Relaxed structures from a DFT study of an O vacancy holding one H in amorphous InGaZnO4 (cooled at 270 K/ps)

They can include metastable forms and reference structures, such as a clean host or a free molecule. Learned potentials proposed many of the starting structures, and made any amorphous part.

A periodic cell (Ga24HIn24O95Zn24, charge +1), relaxed in HSE06:
168
Lattice="12.9061 0 0 0 12.9061 0 0 0 12.9061" pbc="T T T"
Zn 5.615 2.833 0.28
Zn 2.736 3.05 0.359
O 4.268 4.162 0.392
Zn 6.772 7.478 0.536
O 6.304 12.23 0.542
O 4.188 1.54 0.557
O 9.994 4.271 0.835
Ga 10.674 10.44 0.811
O 12.126 6.046 0.99
O 7.398 2.679 1.055
O 11.194 12.161 1.077
H 0.811 12.614 1.102
Zn 10.379 2.377 1.259
O 1.584 10.057 1.279
O 8.909 10.538 1.304
Zn 0.717 1.347 1.402
In 1.188 5.996 1.441
In 3.185 8.569 1.432
In 7.921 4.62 1.476
O 4.896 7.21 1.46
O 11.538 9.027 1.554
O 1.816 4.124 1.822
O 3.921 12.073 1.893
O 8.098 7.545 2.227
Zn 10.925 5.282 2.333
O 9.416 1.137 2.377
Ga 4.152 1.176 2.408
Zn 5.82 11.771 2.408
Zn 7.532 1.311 2.478
O 12.029 1.72 2.546
Ga 8.244 9.365 2.511
In 1.957 11.899 2.509
Ga 10.892 0.129 2.7
O 1.569 7.602 2.697
O 2.27 1.184 2.76
O 6.548 10.042 2.876
In 0.148 9.155 3.007
O 6.514 5.165 3.119
Ga 5.07 6.394 3.104
O 5.823 0.675 3.176
O 4.288 2.958 3.174
O 9.118 4.91 3.267
O 0.042 11.255 3.282
Ga 2.836 4.071 3.37
O 3.792 8.818 3.535
O 12.181 4.848 3.729
O 3.516 5.779 3.829
Ga 7.813 6.52 3.786
O 11.758 7.631 3.912
O 9.434 9.797 3.915
Zn 5.876 3.493 4.056
Ga 5.51 9.143 4.095
O 7.609 2.478 4.167
O 6.145 7.415 4.264
In 12.579 2.935 4.38
O 10.642 12.46 4.515
O 1.736 3.388 4.63
Zn 2.129 1.469 4.741
Ga 8.997 3.598 4.669
Ga 10.32 8.395 4.736
In 2.527 7.608 4.783
O 2.293 12.251 4.761
Ga 12.398 6.215 4.928
O 9.069 7.103 4.975
O 7.706 12.336 4.988
O 0.956 9.111 5.097
Ga 9.224 11.288 5.054
In 0.108 12.192 5.074
O 10.585 2.843 5.345
Ga 6.829 1.208 5.481
O 0.167 1.262 5.546
O 5.483 10.1 5.64
O 1.161 6.254 5.733
Zn 10.074 1.004 5.852
O 5.689 2.853 5.937
O 8.326 4.692 5.98
O 5.592 0.015 6.283
O 11.044 9.136 6.264
O 11.307 6.072 6.391
Ga 6.75 11.335 6.369
In 3.614 12.369 6.364
Ga 9.467 6.015 6.535
Ga 12.824 9.591 6.532
O 8.254 1.646 6.641
O 8.502 10.455 6.555
O 2.807 1.414 6.669
O 3.362 7.774 6.821
O 12.656 11.393 6.869
Zn 4.128 2.786 7.033
O 0.273 3.681 6.971
Zn 6.756 4.093 7.039
Ga 1.342 5.103 7.198
O 5.825 5.752 7.258
Zn 11.297 3.345 7.35
In 4.642 9.399 7.441
O 10.059 12.738 7.451
O 8.847 7.341 7.619
O 3.213 10.878 7.707
In 1.022 1.805 7.762
In 9.672 9.274 7.866
O 2.981 4.658 7.95
Zn 7.068 6.951 8.005
Zn 1.837 7.813 8.013
O 6.075 10.865 8.063
Ga 8.718 0.811 8.224
O 10.171 4.705 8.226
O 0.632 9.251 8.209
Zn 11.686 6.273 8.327
O 11.913 1.773 8.378
In 4.346 6.317 8.529
O 0.72 6.212 8.625
In 11.809 12.52 8.59
O 5.577 8.12 8.761
O 4.335 2.592 8.929
O 7.182 3.655 8.911
Zn 1.714 10.947 8.879
O 1.05 12.774 8.898
O 7.232 0.277 9.117
O 11.014 7.866 9.139
Ga 8.991 3.74 9.248
O 11.001 10.645 9.262
O 9.423 1.979 9.455
Ga 6.08 11.787 9.625
In 5.993 1.831 9.744
O 1.67 2.461 9.741
Ga 3.169 3.781 9.716
O 2.936 7.602 9.706
O 8.701 9.251 9.768
O 7.599 6.606 9.96
Zn 9.439 7.218 10.132
In 12.405 9.188 10.06
O 4.647 5.082 10.308
Zn 11.146 2.064 10.394
O 5.005 0.092 10.54
In 6.796 8.53 10.548
O 1.136 10.326 10.718
Ga 9.781 10.424 10.663
O 11.991 0.292 10.8
In 6.77 4.899 10.815
In 1.517 6.531 10.805
In 1.207 0.625 10.902
O 6.197 10.518 10.907
O 11.698 3.89 10.996
O 8.87 4.185 11.056
O 2.14 4.633 11.089
Zn 3.846 8.638 11.054
Zn 0.599 3.47 11.194
O 6.536 2.801 11.448
O 0.045 7.717 11.41
O 9.093 11.821 11.549
O 5.281 7.546 11.643
O 10.158 6.549 11.803
Ga 10.403 4.75 11.968
O 10.929 9.699 11.956
O 2.446 12.321 12.021
Zn 8.318 2.389 12.081
Zn 10.623 12.894 12.219
O 10.091 1.818 12.328
Ga 1.912 10.589 12.375
O 1.163 2.121 12.541
In 4.371 5.948 12.502
O 7.683 8.809 12.455
O 3.559 9.744 12.528
In 7.505 10.866 12.597
In 4.457 12.545 12.55
In 11.464 7.708 12.846
O 6.856 5.561 12.888
O 2.454 6.889 12.878

A periodic cell (Ga24HIn24O95Zn24, charge +1), relaxed in r2SCAN:
168
Lattice="12.9061 0 0 0 12.9061 0 0 0 12.9061" pbc="T T T"
O 2.485 6.858 0.094
Zn 2.865 3.115 0.164
Zn 5.689 2.765 0.36
O 4.188 1.527 0.504
O 4.38 4.178 0.483
Zn 6.845 7.493 0.529
O 6.237 12.156 0.48
Ga 10.714 10.481 0.758
O 10.017 4.235 0.883
O 12.102 6.064 0.992
O 11.381 12.159 0.979
O 7.482 2.602 1.117
H 1.096 10.275 1.055
Zn 10.415 2.327 1.343
O 8.947 10.562 1.274
In 7.945 4.587 1.488
In 1.157 5.914 1.488
O 4.973 7.222 1.472
In 3.187 8.508 1.451
O 11.601 9.066 1.512
Zn 0.852 2.098 1.597
O 1.805 3.989 1.806
O 1.589 10.058 1.894
O 3.931 12.102 1.956
O 8.147 7.551 2.246
O 9.615 0.957 2.439
Ga 4.192 1.173 2.361
Zn 10.921 5.306 2.352
Zn 5.88 11.789 2.397
Ga 8.289 9.386 2.491
Zn 7.727 1.22 2.557
O 12.11 1.866 2.592
Ga 11.245 0.056 2.725
O 2.23 1.173 2.702
O 1.54 7.496 2.771
O 6.562 10.03 2.8
In 2.046 11.957 2.798
O 5.905 0.698 3.086
O 6.548 5.127 3.129
Ga 5.119 6.361 3.097
In 0.064 9.035 3.074
O 4.307 2.899 3.195
O 12.815 11.828 3.225
O 9.153 4.949 3.297
Ga 2.886 4.049 3.359
O 3.801 8.814 3.533
O 12.229 4.893 3.73
O 3.546 5.747 3.796
Ga 7.851 6.51 3.82
O 9.444 9.849 3.904
Zn 5.924 3.446 4.044
O 11.67 7.617 3.978
Ga 5.543 9.136 4.047
O 7.694 2.466 4.188
O 6.165 7.402 4.269
In 12.571 3.005 4.526
O 1.761 3.397 4.616
Ga 9.03 3.647 4.699
O 10.712 12.501 4.699
Zn 2.14 1.506 4.778
In 2.551 7.6 4.777
Ga 10.229 8.425 4.784
O 2.264 12.332 4.873
O 7.734 12.398 4.943
Ga 12.39 6.218 4.974
O 0.927 9.271 4.994
O 9.046 7.1 5.074
Ga 9.264 11.356 5.061
In 0.024 12.247 5.242
O 10.595 2.917 5.425
Ga 6.909 1.245 5.529
O 5.524 10.129 5.571
O 0.192 1.324 5.696
O 1.159 6.323 5.767
O 5.723 2.855 5.931
Zn 10.107 1.079 5.952
O 8.296 4.738 5.976
O 10.968 9.305 6.228
O 5.668 0.059 6.309
Ga 6.763 11.361 6.334
In 3.691 12.484 6.413
O 11.348 6.151 6.494
Ga 12.782 9.558 6.469
O 8.474 10.507 6.53
O 2.865 1.517 6.678
Ga 9.495 5.971 6.678
O 8.28 1.647 6.756
O 3.388 7.786 6.805
O 0.264 3.805 6.916
Zn 4.169 2.917 7.078
Zn 6.792 4.058 7.069
O 0.008 11.321 7.069
Ga 1.41 5.174 7.245
O 5.816 5.7 7.248
In 4.685 9.392 7.375
Zn 11.324 3.527 7.491
O 3.184 10.846 7.525
O 10.105 12.736 7.507
O 8.868 7.375 7.679
In 1.023 1.94 7.75
O 3.062 4.642 7.928
Zn 7.084 6.921 7.889
In 9.617 9.36 7.89
O 0.293 8.718 8.017
O 6.024 10.882 8.022
Zn 2.001 7.972 8.144
O 9.977 4.699 8.223
Zn 12.084 6.875 8.15
Ga 8.706 0.714 8.31
O 11.892 1.92 8.448
Zn 1.646 11.2 8.519
In 4.398 6.35 8.573
O 0.914 6.208 8.741
O 5.681 8.108 8.682
In 11.817 12.627 8.694
O 1.065 0.085 8.88
O 7.119 3.551 8.941
O 4.323 2.566 8.982
O 7.224 0.151 9.207
O 10.914 7.943 9.21
Ga 8.932 3.619 9.256
O 10.998 10.713 9.271
O 9.379 1.876 9.579
Ga 6.002 11.676 9.647
O 1.646 2.631 9.746
O 8.526 9.549 9.672
In 5.97 1.74 9.791
Ga 3.211 3.822 9.751
O 3.11 7.759 9.773
O 7.628 6.508 9.904
Zn 9.512 6.88 9.96
In 12.381 9.256 10.026
O 1.269 10.306 10.186
O 4.687 5.098 10.343
Zn 11.149 2.108 10.444
O 4.928 0.004 10.535
In 6.905 8.437 10.491
Ga 9.745 10.476 10.653
O 12.004 0.322 10.816
In 6.792 4.827 10.842
In 1.202 0.801 10.91
In 1.685 6.681 10.891
O 5.867 10.316 10.894
O 11.701 3.904 11.021
O 8.875 4.128 11.069
Zn 4.162 8.98 11.068
Zn 0.617 3.663 11.184
O 2.243 4.707 11.193
O 0.141 7.858 11.427
O 6.55 2.725 11.503
O 9.064 11.867 11.578
O 5.34 7.603 11.695
O 10.168 6.502 11.759
O 10.904 9.7 11.913
Ga 1.725 10.616 11.944
Ga 10.396 4.711 12.012
O 2.311 12.369 12.023
Zn 8.346 2.312 12.093
Zn 10.634 0.004 12.24
O 10.136 1.836 12.381
O 7.783 8.798 12.397
In 4.443 5.971 12.526
O 1.187 2.254 12.56
O 3.294 9.784 12.59
In 7.489 10.825 12.581
In 4.353 12.463 12.559
In 11.465 7.713 12.777
O 6.907 5.567 12.891

A periodic cell (Ga24HIn24O95Zn24, charge +1), relaxed in HSE06:
168
Lattice="12.9061 0 0 0 12.9061 0 0 0 12.9061" pbc="T T T"
O 2.491 6.862 0.064
Zn 2.885 3.082 0.165
Zn 5.696 2.767 0.335
O 4.383 4.177 0.43
O 4.208 1.515 0.498
Zn 6.843 7.487 0.529
O 6.199 12.099 0.46
Ga 10.724 10.462 0.771
O 10.017 4.254 0.872
O 12.137 6.081 1.009
O 11.332 12.155 0.994
O 7.488 2.623 1.106
H 1.139 10.263 1.122
Zn 10.41 2.338 1.328
O 8.948 10.526 1.269
In 1.194 5.911 1.442
In 7.946 4.594 1.482
O 4.956 7.21 1.47
In 3.197 8.526 1.453
O 11.597 9.044 1.533
Zn 0.86 2.101 1.592
O 1.824 4.003 1.792
O 1.592 10.055 1.99
O 3.909 12.113 1.97
O 8.135 7.548 2.248
Zn 10.931 5.305 2.347
Ga 4.197 1.162 2.351
Zn 5.851 11.77 2.377
O 9.621 0.99 2.46
Ga 8.28 9.379 2.501
Zn 7.726 1.244 2.556
O 12.105 1.898 2.567
Ga 11.239 0.08 2.719
O 2.236 1.181 2.693
O 1.573 7.458 2.751
O 6.559 10.023 2.821
In 2.032 11.976 2.808
O 5.913 0.687 3.051
O 6.545 5.122 3.119
Ga 5.119 6.36 3.096
In 0.084 8.948 3.059
O 4.302 2.889 3.194
O 12.818 11.941 3.228
O 9.14 4.93 3.283
Ga 2.884 4.041 3.355
O 3.823 8.765 3.541
O 12.188 4.875 3.759
O 3.56 5.726 3.804
Ga 7.854 6.497 3.814
O 9.425 9.83 3.922
Zn 5.916 3.441 4.048
O 11.671 7.595 3.988
Ga 5.555 9.115 4.063
O 7.681 2.459 4.205
O 6.176 7.384 4.266
In 12.549 2.986 4.497
O 1.729 3.391 4.58
Ga 9.023 3.642 4.696
O 10.694 12.485 4.705
Zn 2.122 1.513 4.778
In 2.56 7.582 4.778
Ga 10.231 8.41 4.789
O 2.258 12.347 4.874
Ga 12.391 6.201 4.987
O 0.91 9.235 4.979
O 7.738 12.391 4.98
O 9.062 7.075 5.055
Ga 9.259 11.335 5.076
In 0.004 12.272 5.242
O 10.583 2.897 5.407
Ga 6.902 1.243 5.549
O 5.547 10.097 5.587
O 0.182 1.339 5.69
O 1.171 6.303 5.753
Zn 10.08 1.06 5.946
O 5.721 2.857 5.944
O 8.302 4.737 5.969
O 10.968 9.294 6.227
O 5.639 0.047 6.268
Ga 6.761 11.357 6.337
In 3.671 12.497 6.41
O 11.355 6.153 6.502
Ga 12.782 9.563 6.456
O 8.482 10.507 6.557
O 2.85 1.521 6.686
Ga 9.504 5.961 6.681
O 8.273 1.639 6.763
O 3.383 7.818 6.788
O 0.288 3.797 6.943
O 12.904 11.323 7.035
Zn 4.164 2.909 7.086
Zn 6.789 4.081 7.065
Ga 1.416 5.176 7.247
O 5.82 5.72 7.273
In 4.677 9.411 7.377
Zn 11.336 3.506 7.473
O 3.192 10.872 7.528
O 10.108 12.752 7.535
O 8.872 7.377 7.652
In 1.016 1.933 7.76
O 3.069 4.663 7.935
Zn 7.089 6.95 7.901
In 9.626 9.344 7.891
O 0.297 8.732 8.004
O 6.013 10.907 8.02
Zn 1.998 7.967 8.129
O 9.985 4.672 8.189
Zn 12.079 6.888 8.157
Ga 8.711 0.731 8.323
O 11.9 1.909 8.449
In 4.414 6.362 8.594
Zn 1.676 11.193 8.576
O 0.916 6.222 8.719
O 5.672 8.13 8.67
In 11.818 12.624 8.7
O 1.049 0.074 8.872
O 7.127 3.576 8.941
O 4.339 2.587 8.988
O 7.22 0.178 9.2
Ga 8.935 3.64 9.249
O 10.917 7.966 9.21
O 11.013 10.714 9.291
O 9.378 1.901 9.58
Ga 5.999 11.703 9.642
O 1.665 2.607 9.746
Ga 3.211 3.834 9.738
O 8.562 9.48 9.693
In 5.976 1.76 9.796
O 3.115 7.751 9.758
O 7.623 6.546 9.922
Zn 9.492 6.988 10.037
In 12.41 9.262 10.021
O 1.304 10.267 10.211
O 4.698 5.109 10.343
Zn 11.146 2.114 10.447
O 4.951 0.032 10.539
In 6.861 8.461 10.49
Ga 9.763 10.441 10.661
O 12.011 0.335 10.813
In 6.8 4.849 10.832
In 1.207 0.785 10.902
In 1.697 6.688 10.863
O 5.866 10.337 10.873
O 11.709 3.903 11.044
O 8.884 4.157 11.056
O 2.229 4.723 11.144
Zn 4.117 9.005 11.117
Zn 0.63 3.642 11.175
O 0.1 7.78 11.358
O 6.565 2.751 11.485
O 9.069 11.833 11.572
O 5.31 7.612 11.683
O 10.177 6.524 11.797
O 10.905 9.679 11.933
O 2.343 12.359 11.948
Ga 10.4 4.731 12.004
Ga 1.609 10.627 12.04
Zn 8.357 2.342 12.078
Zn 10.635 12.9 12.232
O 10.13 1.825 12.38
O 7.739 8.805 12.387
In 4.443 5.979 12.52
In 4.335 12.449 12.539
O 1.201 2.245 12.552
O 3.28 9.809 12.641
In 7.499 10.822 12.58
In 11.508 7.718 12.78
O 6.914 5.567 12.885

A periodic cell (Ga24HIn24O95Zn24, charge +1), relaxed in r2SCAN:
168
Lattice="12.9061 0 0 0 12.9061 0 0 0 12.9061" pbc="T T T"
O 7.023 5.55 0.02
Zn 2.92 3.057 0.207
Zn 5.694 2.798 0.309
O 4.39 4.218 0.337
O 4.237 1.488 0.418
O 2.424 6.967 0.51
O 6.34 12.256 0.499
H 12.389 11.921 0.58
Zn 6.925 7.377 0.686
Ga 10.677 10.341 0.71
O 11.427 12.068 0.756
O 10.058 4.202 0.86
O 12.166 6.007 1.044
O 7.488 2.589 1.056
Zn 10.473 2.295 1.25
O 8.96 10.518 1.285
O 5.048 7.242 1.394
In 3.332 8.668 1.407
In 8.022 4.544 1.506
O 11.646 9.03 1.492
Zn 0.868 2.097 1.664
O 1.851 3.936 1.814
In 1.162 5.898 1.76
O 3.979 12.048 1.814
O 1.702 9.827 2.092
O 9.638 0.809 2.224
Ga 4.234 1.072 2.267
O 8.19 7.54 2.318
Zn 7.745 1.154 2.416
Zn 10.968 5.248 2.379
Zn 5.893 11.743 2.36
Ga 8.276 9.374 2.541
In 2.01 11.823 2.522
O 2.28 1.073 2.616
O 12.066 1.933 2.561
Ga 11.24 0.156 2.847
O 6.539 9.998 2.846
O 4.423 2.839 3.005
Ga 5.156 6.384 3.007
O 12.78 12.008 3.03
O 5.941 0.642 3.079
O 6.587 5.129 3.09
In 0.09 9.023 3.095
Ga 2.981 3.901 3.319
O 9.213 4.934 3.313
O 1.161 7.173 3.415
O 3.841 8.566 3.552
O 12.358 4.877 3.71
O 3.645 5.609 3.732
Zn 6.008 3.397 3.896
Ga 7.857 6.457 3.868
O 11.56 7.666 3.932
O 7.783 2.423 4.04
O 9.396 9.857 3.96
Ga 5.52 9.095 4.09
O 6.163 7.368 4.284
In 12.684 3.028 4.611
O 1.913 3.219 4.595
Zn 2.131 1.287 4.684
Ga 9.065 3.592 4.703
O 2.325 12.122 4.674
O 10.684 12.466 4.674
Ga 12.533 6.344 4.827
In 2.744 7.248 4.826
Ga 10.181 8.408 4.821
O 7.685 12.363 4.921
O 0.388 9.828 5.003
Ga 9.24 11.346 5.117
In 0.119 12.024 5.118
O 8.93 7.158 5.153
Ga 6.961 1.216 5.383
O 10.652 2.888 5.38
O 5.38 10.255 5.54
O 0.23 1.171 5.566
O 5.818 2.809 5.79
Zn 10.266 1.057 5.947
O 8.233 4.731 5.88
O 1.154 6.366 5.935
O 5.54 0.125 6.265
O 11.319 6.179 6.307
Ga 6.711 11.459 6.329
In 3.633 12.091 6.274
O 10.763 9.239 6.36
O 2.847 1.158 6.624
O 8.336 1.641 6.606
Ga 9.476 5.933 6.612
O 8.369 10.537 6.581
O 3.468 7.887 6.713
Ga 12.507 9.701 6.652
O 0.318 3.651 6.765
Zn 4.426 2.169 6.893
Zn 6.674 4.13 6.985
O 12.735 11.455 7.083
Ga 1.184 5.161 7.328
O 5.742 5.766 7.274
In 4.833 9.374 7.387
Zn 11.402 3.491 7.481
O 10.139 12.747 7.495
In 1.105 1.814 7.689
O 8.833 7.22 7.778
O 3.1 10.634 7.755
Zn 2.119 8.693 7.868
In 9.396 9.254 7.933
Zn 11.77 6.925 8.044
O 0.25 8.657 8.004
O 5.992 10.98 8.016
O 10.012 4.641 8.062
Zn 7.056 6.803 8.123
Ga 8.777 0.816 8.21
O 2.792 4.942 8.179
O 12.002 1.88 8.411
In 4.27 6.42 8.556
O 4.357 2.646 8.745
O 5.632 8.117 8.749
In 11.893 12.589 8.664
O 0.166 5.723 8.762
O 1.182 0.047 8.941
O 7.132 3.658 8.866
O 7.274 0.294 9.07
Ga 8.939 3.714 9.193
O 10.849 8.037 9.274
O 11.057 10.731 9.345
Zn 2.322 11.476 9.372
O 9.447 1.977 9.476
O 2.742 7.698 9.48
Ga 6.142 11.828 9.621
In 6.005 1.888 9.679
Ga 3.246 3.85 9.664
O 1.711 2.688 9.756
O 8.482 9.361 9.811
In 12.466 9.276 10.028
O 7.481 6.661 10.116
Zn 9.348 7.212 10.221
O 4.679 5.074 10.293
In 1.272 6.444 10.317
O 5.028 0.158 10.428
Zn 11.201 2.169 10.363
O 1.466 10.114 10.5
Ga 9.766 10.376 10.628
In 6.499 8.524 10.676
O 12.041 0.378 10.776
In 1.215 0.893 10.918
In 6.763 4.878 10.912
O 8.896 4.195 11.005
O 6.076 10.602 10.959
O 11.76 3.899 11.094
Zn 3.201 8.859 11.053
O 2.245 4.868 11.229
Zn 0.688 3.697 11.29
O 6.568 2.776 11.446
O 0.196 7.785 11.365
O 2.6 12.33 11.407
O 4.716 7.739 11.513
O 9.089 11.79 11.531
O 10.181 6.542 11.846
O 10.884 9.585 11.905
Zn 10.571 0.011 12.03
Zn 8.354 2.363 12.035
Ga 10.402 4.739 11.988
O 10.12 1.825 12.3
Ga 1.6 10.929 12.331
In 4.074 6.016 12.408
In 4.485 12.413 12.413
O 7.511 8.783 12.498
O 1.223 2.233 12.596
O 3.267 9.997 12.639
In 7.514 10.847 12.589
In 11.623 7.642 12.8

A periodic cell (Ga24HIn24O95Zn24, charge +1), relaxed in HSE06:
168
Lattice="12.9061 0 0 0 12.9061 0 0 0 12.9061" pbc="T T T"
O 7.04 5.54 0.015
Zn 2.928 3.059 0.222
Zn 5.701 2.828 0.3
O 4.387 4.237 0.322
O 4.253 1.507 0.42
O 2.422 6.961 0.53
O 6.319 12.198 0.463
H 12.388 11.899 0.588
Zn 6.923 7.369 0.682
Ga 10.685 10.317 0.709
O 11.427 12.038 0.754
O 10.058 4.205 0.851
O 7.494 2.602 1.055
O 12.18 6.014 1.053
Zn 10.476 2.292 1.24
O 8.961 10.476 1.263
O 5.04 7.233 1.386
In 3.315 8.66 1.425
In 8.028 4.545 1.503
O 11.684 9.024 1.485
Zn 0.871 2.096 1.67
O 1.855 3.947 1.819
In 1.163 5.897 1.766
O 3.956 12.065 1.79
O 9.644 0.815 2.231
O 1.734 9.829 2.177
Ga 4.239 1.072 2.263
O 8.185 7.54 2.309
Zn 5.866 11.725 2.323
Zn 7.746 1.169 2.425
Zn 10.973 5.234 2.375
Ga 8.266 9.371 2.538
In 2.002 11.836 2.518
O 2.288 1.079 2.618
O 12.063 1.951 2.559
O 6.534 9.991 2.85
Ga 11.238 0.182 2.87
O 5.941 0.626 3.038
O 4.42 2.833 3.018
Ga 5.157 6.385 3.001
O 12.785 12.059 3.039
O 6.588 5.125 3.08
In 0.103 9.013 3.107
Ga 2.981 3.896 3.321
O 9.205 4.912 3.303
O 1.17 7.162 3.417
O 3.867 8.514 3.546
O 12.339 4.874 3.731
O 3.658 5.596 3.738
Ga 7.861 6.451 3.849
Zn 6.005 3.397 3.908
O 11.577 7.68 3.951
O 9.379 9.849 3.964
O 7.772 2.413 4.061
Ga 5.531 9.074 4.092
O 6.178 7.354 4.273
In 12.675 3.032 4.623
O 1.895 3.225 4.581
Zn 2.115 1.296 4.684
Ga 9.061 3.584 4.704
O 2.324 12.133 4.681
O 10.665 12.464 4.679
Ga 12.528 6.343 4.835
In 2.753 7.222 4.821
Ga 10.183 8.409 4.821
O 7.677 12.366 4.938
O 0.337 9.857 4.998
O 8.953 7.135 5.12
Ga 9.224 11.342 5.111
In 0.124 12.035 5.116
Ga 6.962 1.216 5.414
O 10.646 2.878 5.379
O 5.404 10.214 5.545
O 0.223 1.177 5.559
O 5.817 2.802 5.808
O 8.24 4.722 5.883
O 1.159 6.355 5.926
Zn 10.262 1.044 5.963
O 5.52 0.108 6.244
O 11.316 6.183 6.308
Ga 6.698 11.446 6.318
In 3.611 12.12 6.285
O 10.746 9.234 6.369
O 2.833 1.176 6.634
O 8.34 1.631 6.62
Ga 9.476 5.93 6.601
O 8.369 10.542 6.585
O 3.462 7.906 6.686
Ga 12.477 9.73 6.655
O 0.329 3.646 6.773
Zn 4.411 2.188 6.909
Zn 6.672 4.143 6.989
O 12.714 11.481 7.074
Ga 1.19 5.158 7.321
O 5.728 5.768 7.294
In 4.815 9.384 7.384
Zn 11.408 3.495 7.487
O 10.143 12.759 7.535
In 1.097 1.814 7.702
O 8.811 7.223 7.738
O 3.103 10.654 7.738
Zn 2.108 8.668 7.844
In 9.366 9.231 7.918
Zn 11.761 6.931 8.043
O 0.244 8.682 7.989
O 5.977 10.991 8.005
O 10.013 4.646 8.059
Zn 7.043 6.815 8.133
Ga 8.781 0.828 8.229
O 2.793 4.944 8.182
O 12.008 1.881 8.412
In 4.272 6.417 8.579
O 0.171 5.735 8.741
O 5.612 8.128 8.739
In 11.901 12.6 8.676
O 4.369 2.648 8.763
O 1.179 0.051 8.945
O 7.138 3.669 8.872
O 7.27 0.314 9.071
Ga 8.94 3.732 9.194
O 10.841 8.053 9.263
O 11.12 10.75 9.389
Zn 2.306 11.468 9.367
O 9.449 2.001 9.476
O 2.729 7.682 9.458
Ga 6.148 11.838 9.608
In 6.012 1.9 9.69
Ga 3.246 3.853 9.664
O 1.725 2.673 9.765
O 8.512 9.355 9.808
In 12.482 9.265 10.018
O 7.475 6.675 10.119
O 4.682 5.072 10.293
In 1.271 6.432 10.292
Zn 9.343 7.258 10.265
O 5.054 0.168 10.436
Zn 11.197 2.174 10.379
O 1.475 10.105 10.5
Ga 9.802 10.364 10.62
In 6.47 8.521 10.668
O 12.058 0.401 10.782
In 1.226 0.881 10.925
In 6.765 4.891 10.908
O 6.112 10.594 10.917
O 8.902 4.212 11.003
O 11.768 3.904 11.107
Zn 3.162 8.847 11.059
O 2.237 4.877 11.21
Zn 0.698 3.678 11.297
O 0.198 7.767 11.339
O 6.575 2.797 11.438
O 2.619 12.327 11.399
O 4.689 7.721 11.477
O 9.112 11.762 11.532
O 10.208 6.55 11.854
O 10.887 9.555 11.912
Zn 10.589 -0.001 12.037
Zn 8.362 2.386 12.035
Ga 10.407 4.748 11.985
O 10.117 1.811 12.298
Ga 1.603 10.939 12.348
In 4.063 6.029 12.416
In 4.485 12.458 12.406
O 7.476 8.774 12.477
O 1.239 2.224 12.597
In 7.525 10.828 12.556
O 3.234 9.956 12.662
In 11.656 7.639 12.798
